Relaxed structures: Ta7Ir

In Ta7Ir, every Ir atom was replaced by Co, Ni or Pd. Each began in the structure of Ta7Ir, and the atoms and the lattice relaxed within its symmetry.

Ta7Ir (Pm-3), relaxed in PBEsol (VASP):
{"group": "Pm-3", "cell": {"a": 5.177}, "sites": [["Ir", "1b", 0.5, 0.5, 0.5], ["Ta", "1a", 0, 0, 0], ["Ta", "6f", 0, 0.5, 0.2525]]}

Ta7Ir (Pm-3), relaxed in OFR2 (VASP):
{"group": "Pm-3", "cell": {"a": 5.185}, "sites": [["Ir", "1b", 0.5, 0.5, 0.5], ["Ta", "1a", 0, 0, 0], ["Ta", "6f", 0, 0.5, 0.2524]]}

Ta7Ir (Pm-3), relaxed in M06-SX (VASP):
{"group": "Pm-3", "cell": {"a": 5.218}, "sites": [["Ir", "1b", 0.5, 0.5, 0.5], ["Ta", "1a", 0, 0, 0], ["Ta", "6f", 0, 0.5, 0.2525]]}

Ta7Ir (Pm-3), relaxed in HSE06 (VASP):
{"group": "Pm-3", "cell": {"a": 5.197}, "sites": [["Ir", "1b", 0.5, 0.5, 0.5], ["Ta", "1a", 0, 0, 0], ["Ta", "6f", 0, 0.5, 0.2528]]}

Ta7Co (Pm-3), relaxed in PBEsol (VASP):
{"group": "Pm-3", "cell": {"a": 5.14}, "sites": [["Co", "1b", 0.5, 0.5, 0.5], ["Ta", "1a", 0, 0, 0], ["Ta", "6f", 0, 0.5, 0.2535]]}

Ta7Co (Pm-3), relaxed in OFR2 (VASP):
{"group": "Pm-3", "cell": {"a": 5.149}, "sites": [["Co", "1b", 0.5, 0.5, 0.5], ["Ta", "1a", 0, 0, 0], ["Ta", "6f", 0, 0.5, 0.2535]]}

Ta7Co (Pm-3), relaxed in HSE06 (VASP):
{"group": "Pm-3", "cell": {"a": 5.159}, "sites": [["Co", "1b", 0.5, 0.5, 0.5], ["Ta", "1a", 0, 0, 0], ["Ta", "6f", 0, 0.5, 0.2541]]}

Ta7Ni (Pm-3), relaxed in PBEsol (VASP):
{"group": "Pm-3", "cell": {"a": 5.148}, "sites": [["Ni", "1b", 0.5, 0.5, 0.5], ["Ta", "1a", 0, 0, 0], ["Ta", "6f", 0, 0.5, 0.2522]]}

Ta7Ni (Pm-3), relaxed in OFR2 (VASP):
{"group": "Pm-3", "cell": {"a": 5.158}, "sites": [["Ni", "1b", 0.5, 0.5, 0.5], ["Ta", "1a", 0, 0, 0], ["Ta", "6f", 0, 0.5, 0.2521]]}

Ta7Ni (Pm-3), relaxed in HSE06 (VASP):
{"group": "Pm-3", "cell": {"a": 5.174}, "sites": [["Ni", "1b", 0.5, 0.5, 0.5], ["Ta", "1a", 0, 0, 0], ["Ta", "6f", 0, 0.5, 0.2527]]}

Ta7Pd (Pm-3), relaxed in PBEsol (VASP):
{"group": "Pm-3", "cell": {"a": 5.19}, "sites": [["Pd", "1b", 0.5, 0.5, 0.5], ["Ta", "1a", 0, 0, 0], ["Ta", "6f", 0, 0.5, 0.2502]]}

Ta7Pd (Pm-3), relaxed in OFR2 (VASP):
{"group": "Pm-3", "cell": {"a": 5.199}, "sites": [["Pd", "1b", 0.5, 0.5, 0.5], ["Ta", "1a", 0, 0, 0], ["Ta", "6f", 0, 0.5, 0.2501]]}

Ta7Pd (Pm-3), relaxed in M06-SX (VASP):
{"group": "Pm-3", "cell": {"a": 5.241}, "sites": [["Pd", "1b", 0.5, 0.5, 0.5], ["Ta", "1a", 0, 0, 0], ["Ta", "6f", 0, 0.5, 0.2499]]}

Ta7Pd (Pm-3), relaxed in HSE06 (VASP):
{"group": "Pm-3", "cell": {"a": 5.216}, "sites": [["Pd", "1b", 0.5, 0.5, 0.5], ["Ta", "1a", 0, 0, 0], ["Ta", "6f", 0, 0.5, 0.2503]]}
